Relaxed structures from a DFT study of trifluoroacetylacetone (enol) adsorbed on bare CoSi2(111), ending in a Si-Co-Si trilayer

They can include metastable forms and reference structures, such as a clean host or a free molecule. Learned potentials proposed many of the starting structures, and made any amorphous part.

A slab (C5Co27F3H5O2Si54), relaxed in r2SCAN+rVV10 with the first 27 atoms held:
96
Lattice="11.2586 0 0 -5.6293 9.7502 0 0 0 29" pbc="T T F"
Si 0 0 5
Si 3.753 0 5
Si 7.506 0 5
Si -1.876 3.25 5
Si 1.876 3.25 5
Si 5.629 3.25 5
Si -3.753 6.5 5
Si 0 6.5 5
Si 3.753 6.5 5
Co 0 2.167 5.766
Co 3.753 2.167 5.766
Co 7.506 2.167 5.766
Co -1.876 5.417 5.766
Co 1.876 5.417 5.766
Co 5.629 5.417 5.766
Co -3.753 8.667 5.766
Co 0 8.667 5.766
Co 3.753 8.667 5.766
Si 1.876 1.083 6.532
Si 5.629 1.083 6.532
Si 9.382 1.083 6.532
Si 0 4.333 6.532
Si 3.753 4.333 6.532
Si 7.506 4.333 6.532
Si -1.876 7.583 6.532
Si 1.876 7.583 6.532
Si 5.629 7.583 6.532
Si 3.69 2.112 8.015
Si 7.573 2.121 8.028
Si 0.007 2.15 8.044
Si -1.884 5.421 8.043
Si 1.822 5.456 8.027
Si 5.644 5.505 8.01
Si -3.735 8.653 8.039
Si 3.769 8.656 8.04
Si 0.001 8.665 8.054
Co -0.01 4.337 8.831
Co 3.698 4.378 8.766
Co 1.878 1.059 8.898
Co 5.646 1.103 8.905
Co 9.412 1.057 8.892
Co 7.497 4.311 8.886
Co -1.87 7.569 8.868
Co 1.883 7.584 8.851
Co 5.655 7.595 8.881
Si 5.56 3.295 9.044
Si 1.867 3.26 9.523
Si -1.841 3.235 9.591
Si 3.765 6.508 9.601
Si 1.91 9.714 9.638
Si -3.73 6.498 9.672
Si 0.012 6.496 9.654
Si -5.604 9.725 9.708
Si -1.867 9.711 9.659
Co 5.782 3.102 11.14
Si 0.052 4.301 11.121
Si 3.806 4.292 11.061
Si 1.947 7.536 11.148
Si 5.688 0.877 11.2
Si 1.912 0.988 11.207
Si 9.456 1.013 11.193
Si 7.663 4.35 11.174
Si -1.861 7.539 11.175
Si 5.691 7.556 11.167
Co 1.971 3.194 11.784
Co -1.802 3.201 11.88
Co 3.866 6.386 11.902
Co 7.5 6.416 12.007
Co 0.056 6.459 11.951
Co -5.581 9.681 12.046
Co -1.826 9.718 11.976
Co 1.944 9.694 11.955
Si 3.972 2.222 12.417
Si 7.5 2.167 12.437
Si 0.076 2.158 12.541
Si 5.674 5.051 12.519
Si 1.921 5.364 12.493
Si -1.799 5.391 12.601
Si 0.049 8.593 12.637
Si 3.77 8.562 12.596
Si -3.657 8.593 12.663
O 4.47 2.812 13.958
C 5.534 3.772 14.105
C 6.853 3.026 14.291
H 7.707 3.682 14.448
H 5.064 1.588 14.952
H 9.033 1.724 15.089
C 6.904 1.857 15.093
F 4.032 5.177 15.304
O 5.856 1.142 15.363
C 5.207 4.547 15.381
C 8.176 1.348 15.649
F 6.158 5.465 15.629
H 8.174 0.259 15.66
F 5.148 3.74 16.469
H 8.256 1.703 16.682

A slab (C5Co27F3H5O2Si54), relaxed in r2SCAN+rVV10 with the first 27 atoms held:
96
Lattice="11.2586 0 0 -5.6293 9.7502 0 0 0 29" pbc="T T F"
Si 0 0 5
Si 3.753 0 5
Si 7.506 0 5
Si -1.876 3.25 5
Si 1.876 3.25 5
Si 5.629 3.25 5
Si -3.753 6.5 5
Si 0 6.5 5
Si 3.753 6.5 5
Co 0 2.167 5.766
Co 3.753 2.167 5.766
Co 7.506 2.167 5.766
Co -1.876 5.417 5.766
Co 1.876 5.417 5.766
Co 5.629 5.417 5.766
Co -3.753 8.667 5.766
Co 0 8.667 5.766
Co 3.753 8.667 5.766
Si 1.876 1.083 6.532
Si 5.629 1.083 6.532
Si 9.382 1.083 6.532
Si 0 4.333 6.532
Si 3.753 4.333 6.532
Si 7.506 4.333 6.532
Si -1.876 7.583 6.532
Si 1.876 7.583 6.532
Si 5.629 7.583 6.532
Si 0.01 2.175 8.04
Si 3.748 2.156 8.038
Si 7.509 2.169 8.037
Si -1.876 5.415 8.042
Si 1.868 5.403 8.048
Si 5.64 5.409 8.037
Si -3.731 8.666 8.041
Si -0.012 8.666 8.047
Si 3.746 8.662 8.046
Co 1.882 1.081 8.836
Co 5.625 1.082 8.841
Co 9.393 1.084 8.824
Co 3.754 4.32 8.845
Co 7.504 4.327 8.838
Co 5.643 7.584 8.826
Co 0.002 4.337 8.853
Co -1.862 7.578 8.858
Co 1.853 7.569 8.878
Si 3.763 6.493 9.513
Si 0.01 0.001 9.609
Si 7.508 0.008 9.552
Si -1.875 3.247 9.614
Si 1.877 3.246 9.613
Si 5.634 3.244 9.628
Si -3.744 6.495 9.62
Si -1.873 9.746 9.618
Si -0.015 6.482 9.684
Si 1.896 1.083 11.125
Si 5.628 1.104 11.134
Si 9.403 1.081 11.107
Si -0.002 4.312 11.147
Si 3.779 4.301 11.148
Si 7.488 4.314 11.112
Si 5.669 7.596 11.112
Si 1.818 7.53 11.193
Si -1.862 7.567 11.158
Co 3.776 6.499 11.767
Co 1.882 9.736 11.82
Co 0.023 0.003 11.905
Co 5.632 3.238 11.942
Co 9.382 3.228 11.909
Co 1.878 3.268 11.907
Co -3.753 6.506 11.92
Co -1.856 9.738 11.914
Co -0.061 6.411 12.105
Si 3.779 8.672 12.442
Si 7.517 2.147 12.544
Si -1.979 5.35 12.506
Si 5.635 5.422 12.539
Si 0.007 2.15 12.55
Si 3.741 2.156 12.586
Si 1.952 5.427 12.601
Si -3.753 8.671 12.575
Si 0.025 8.7 12.563
C 0.362 6.421 14.11
O 1.756 5.986 14.214
C 0.173 7.887 14.463
H -0.846 8.12 14.772
F -0.194 4.282 15.028
H 2.389 7.234 14.971
H 5.663 0.691 15.215
C -0.325 5.599 15.197
C 1.151 8.624 15.173
F -1.644 5.875 15.306
O 2.35 8.167 15.356
H 7.403 0.854 15.602
C 6.517 0.227 15.707
F 0.217 5.895 16.407
H 6.298 0.134 16.776

A slab (C5Co27F3H5O2Si54), relaxed in r2SCAN+rVV10 with the first 27 atoms held:
96
Lattice="11.2586 0 0 -5.6293 9.7502 0 0 0 29" pbc="T T F"
Si 0 0 5
Si 3.753 0 5
Si 7.506 0 5
Si -1.876 3.25 5
Si 1.876 3.25 5
Si 5.629 3.25 5
Si -3.753 6.5 5
Si 0 6.5 5
Si 3.753 6.5 5
Co 0 2.167 5.766
Co 3.753 2.167 5.766
Co 7.506 2.167 5.766
Co -1.876 5.417 5.766
Co 1.876 5.417 5.766
Co 5.629 5.417 5.766
Co -3.753 8.667 5.766
Co 0 8.667 5.766
Co 3.753 8.667 5.766
Si 1.876 1.083 6.532
Si 5.629 1.083 6.532
Si 9.382 1.083 6.532
Si 0 4.333 6.532
Si 3.753 4.333 6.532
Si 7.506 4.333 6.532
Si -1.876 7.583 6.532
Si 1.876 7.583 6.532
Si 5.629 7.583 6.532
Si 7.526 2.146 8.034
Si 0.011 2.202 8.043
Si 3.764 2.178 8.031
Si -1.851 5.412 8.041
Si 1.89 5.413 8.035
Si 5.613 5.406 8.026
Si -3.736 8.68 8.046
Si 3.72 8.661 8.038
Si 0.007 8.653 8.055
Co 1.884 1.104 8.822
Co 5.649 1.077 8.835
Co 9.402 1.077 8.819
Co 3.765 4.327 8.835
Co 7.519 4.31 8.818
Co 5.612 7.6 8.801
Co 0.014 4.372 8.899
Co 1.857 7.563 8.878
Co -1.856 7.562 8.972
Si 7.458 6.474 9.421
Si 3.763 0.031 9.532
Si 0.016 0.01 9.598
Si -1.86 3.238 9.58
Si 5.642 3.245 9.611
Si 1.892 3.259 9.643
Si 3.76 6.496 9.612
Si 1.896 9.746 9.592
Si 0.043 6.495 9.769
Si 1.906 1.114 11.103
Si 5.681 1.119 11.132
Si 9.435 1.091 11.103
Si 3.811 4.32 11.103
Si 7.527 4.291 11.109
Si 5.646 7.606 11.082
Si 0.054 4.369 11.213
Si 1.907 7.573 11.191
Si -1.703 7.551 11.315
Co -3.7 6.518 11.632
Co 3.793 0.016 11.791
Co 0.046 0.01 11.902
Co 7.552 0.006 11.867
Co -1.83 3.256 11.858
Co 5.679 3.259 11.928
Co 3.821 6.517 11.905
Co 1.915 3.24 11.951
Co 0.148 6.484 12.278
Si -3.723 8.672 12.409
Si 3.795 2.17 12.548
Si 7.557 2.162 12.541
Si 2.073 5.343 12.545
Si 5.7 5.446 12.471
Si 3.813 8.692 12.52
Si 0.035 2.155 12.56
Si -1.95 5.387 12.564
Si 0.043 8.79 12.635
C -0.413 6.072 14.316
O -0.188 8.508 14.308
C -1.906 5.997 14.421
C 0.388 7.226 14.366
H 0.084 5.156 14.623
O -2.557 7.218 14.665
H -1.879 7.914 14.731
H 2.41 7.908 14.654
C 1.68 7.239 15.113
H 2.119 6.247 15.212
F -1.792 3.812 15.351
F 7.564 4.853 15.449
C -2.366 5.021 15.492
H 1.456 7.632 16.111
F -2.053 5.464 16.724

A slab (C5Co27F3H5O2Si54), relaxed in rev-vdW-DF2 with the first 27 atoms held:
96
Lattice="11.3464 0 0 -5.6732 9.8263 0 0 0 29.2262" pbc="T T F"
Si 0 0 5.039
Si 3.782 0 5.039
Si 7.564 0 5.039
Si -1.891 3.275 5.039
Si 1.891 3.275 5.039
Si 5.673 3.275 5.039
Si -3.782 6.551 5.039
Si 0 6.551 5.039
Si 3.782 6.551 5.039
Co 0 2.184 5.811
Co 3.782 2.184 5.811
Co 7.565 2.184 5.811
Co -1.891 5.459 5.811
Co 1.891 5.459 5.811
Co 5.673 5.459 5.811
Co -3.782 8.735 5.811
Co 0 8.735 5.811
Co 3.782 8.735 5.811
Si 1.891 1.091 6.583
Si 5.673 1.091 6.583
Si 9.455 1.091 6.583
Si 0 4.367 6.583
Si 3.782 4.367 6.583
Si 7.564 4.367 6.583
Si -1.891 7.642 6.583
Si 1.891 7.642 6.583
Si 5.673 7.642 6.583
Si 3.723 2.132 8.082
Si 7.628 2.14 8.095
Si 0.009 2.17 8.107
Si -1.893 5.468 8.107
Si 1.835 5.501 8.089
Si 5.686 5.543 8.076
Si -3.763 8.72 8.1
Si 0 8.73 8.117
Si 3.797 8.723 8.102
Co 3.718 4.416 8.837
Co -0.008 4.375 8.905
Co 7.563 4.35 8.949
Co -1.883 7.63 8.941
Co 1.895 7.645 8.924
Co 1.893 1.065 8.963
Co 5.69 1.105 8.974
Co 9.486 1.066 8.96
Co 5.698 7.654 8.951
Si 5.602 3.325 9.156
Si 1.882 3.279 9.62
Si -1.854 3.26 9.671
Si 0.012 6.549 9.743
Si 3.792 6.559 9.687
Si -1.883 9.79 9.745
Si 1.927 9.792 9.723
Si -3.76 6.55 9.753
Si -5.648 9.803 9.788
Si 0.057 4.338 11.216
Si 3.843 4.321 11.152
Si 1.966 7.595 11.243
Si 5.729 0.882 11.291
Si 1.918 1.003 11.285
Si 9.534 1.021 11.28
Co 5.825 3.12 11.273
Si 7.716 4.382 11.263
Si -1.883 7.603 11.271
Si 5.733 7.624 11.256
Co 1.987 3.22 11.902
Co -1.813 3.227 11.975
Co 3.902 6.436 12.003
Co 0.053 6.518 12.054
Co 7.549 6.468 12.105
Co -5.626 9.76 12.145
Co -1.85 9.801 12.083
Co 1.963 9.77 12.058
Si 4 2.245 12.551
Si 7.566 2.184 12.556
Si 5.714 5.091 12.644
Si 1.937 5.411 12.636
Si 0.078 2.176 12.685
Si -1.821 5.435 12.73
Si 3.802 8.63 12.738
Si -3.695 8.663 12.799
Si 0.046 8.672 12.778
O 4.514 2.844 14.106
C 5.575 3.816 14.248
C 6.902 3.088 14.443
H 7.764 3.755 14.566
H 5.125 1.618 15.094
C 6.977 1.917 15.238
H 9.123 1.852 15.258
F 4.046 5.241 15.424
O 5.932 1.174 15.508
C 5.236 4.615 15.517
H 8.3 0.32 15.732
C 8.263 1.416 15.786
F 6.187 5.555 15.751
F 5.179 3.825 16.63
H 8.322 1.708 16.849

A slab (C5Co27F3H5O2Si54), relaxed in vdW-DF2 with the first 27 atoms held:
96
Lattice="11.6053 0 0 -5.8027 10.0505 0 0 0 29.8932" pbc="T T F"
Si 0 0 5.154
Si 3.869 0 5.154
Si 7.737 0 5.154
Si -1.934 3.35 5.154
Si 1.934 3.35 5.154
Si 5.802 3.35 5.154
Si -3.869 6.7 5.154
Si 0 6.7 5.154
Si 3.869 6.7 5.154
Co 0 2.234 5.944
Co 3.869 2.234 5.944
Co 7.737 2.234 5.944
Co -1.934 5.584 5.944
Co 1.934 5.584 5.944
Co 5.802 5.584 5.944
Co -3.869 8.934 5.944
Co 0 8.934 5.944
Co 3.869 8.934 5.944
Si 1.934 1.116 6.733
Si 5.802 1.116 6.733
Si 9.671 1.116 6.733
Si 0 4.466 6.733
Si 3.869 4.466 6.733
Si 7.737 4.466 6.733
Si -1.934 7.817 6.733
Si 1.934 7.817 6.733
Si 5.802 7.817 6.733
Si 0.015 2.221 8.286
Si 3.833 2.189 8.271
Si 7.797 2.196 8.283
Si -1.936 5.599 8.293
Si 1.871 5.629 8.273
Si 5.821 5.64 8.266
Si -3.843 8.916 8.272
Si -0.007 8.93 8.297
Si 3.886 8.918 8.279
Co 3.79 4.519 9.043
Co 9.713 1.084 9.149
Co -0.013 4.475 9.109
Co 1.93 7.828 9.124
Co 5.837 7.819 9.147
Co 1.949 1.085 9.155
Co 5.832 1.128 9.188
Co 7.742 4.444 9.173
Co -1.928 7.813 9.155
Si 5.71 3.41 9.466
Si 1.921 3.348 9.835
Si -1.891 3.329 9.912
Si 3.875 6.713 9.877
Si -3.84 6.693 9.997
Si 0.011 6.697 9.969
Si -5.768 10.026 10.01
Si -1.915 10.023 10.003
Si 1.977 10.017 9.962
Si 3.981 4.392 11.443
Si 1.954 1.023 11.531
Si 9.769 1.043 11.515
Si 0.076 4.431 11.48
Si -1.932 7.796 11.55
Si 2.029 7.76 11.499
Si 5.876 7.817 11.506
Si 5.868 0.909 11.575
Co 6.014 3.184 11.628
Si 7.906 4.485 11.574
Co 2.059 3.285 12.165
Co 4.007 6.585 12.225
Co -1.825 3.308 12.273
Co 0.049 6.683 12.321
Co 3.909 0.007 12.399
Co 7.715 6.632 12.399
Co -5.747 9.984 12.407
Co 2.014 9.962 12.35
Si 7.846 2.167 12.849
Si 4.131 2.326 12.939
Si 1.97 5.541 12.91
Si 0.095 2.218 13.015
Si 5.842 5.214 12.995
Si -1.868 5.565 13.063
Si 3.91 8.829 13.053
Si -3.777 8.879 13.133
Si 0.037 8.896 13.122
O 4.576 2.979 14.484
C 5.549 4.062 14.717
H 7.718 4.174 15.14
C 6.875 3.497 15.181
F 3.703 5.429 15.549
H 5.25 1.727 15.729
C 7.062 2.329 15.877
C 4.942 4.922 15.851
H 8.66 0.916 16.043
O 6.092 1.415 16.13
F 5.763 5.995 16.127
H 9.177 2.615 16.173
C 8.393 1.904 16.43
F 4.793 4.216 17.026
H 8.325 1.822 17.518

The free adsorbate (C5F3H5O2), relaxed in rev-vdW-DF2:
15
C5F3H5O2
C 1.922 -1.702 0.119
C 0.555 -1.123 0.012
O -0.415 -2.006 -0.105
C 0.287 0.238 0.029
C -1.059 0.668 -0.085
O -2.041 -0.1 -0.202
C -1.381 2.179 -0.051
F -2.08 2.48 1.068
F -0.263 2.948 -0.055
F -2.127 2.53 -1.117
H 2.137 -2.306 -0.776
H 2.683 -0.922 0.224
H 1.971 -2.382 0.983
H 1.097 0.953 0.126
H -1.287 -1.456 -0.17

The free adsorbate (C5F3H5O2), relaxed in vdW-DF2:
15
C5F3H5O2
C 1.936 -1.694 0.125
C 0.552 -1.132 0.005
O -0.401 -2.067 -0.111
C 0.261 0.219 0.013
C -1.091 0.673 -0.091
O -2.091 -0.067 -0.202
C -1.373 2.206 -0.046
F -2.061 2.528 1.094
F -0.223 2.962 -0.058
F -2.129 2.593 -1.115
H 2.175 -2.285 -0.763
H 2.675 -0.905 0.243
H 1.985 -2.369 0.983
H 1.065 0.931 0.1
H -1.28 -1.595 -0.178
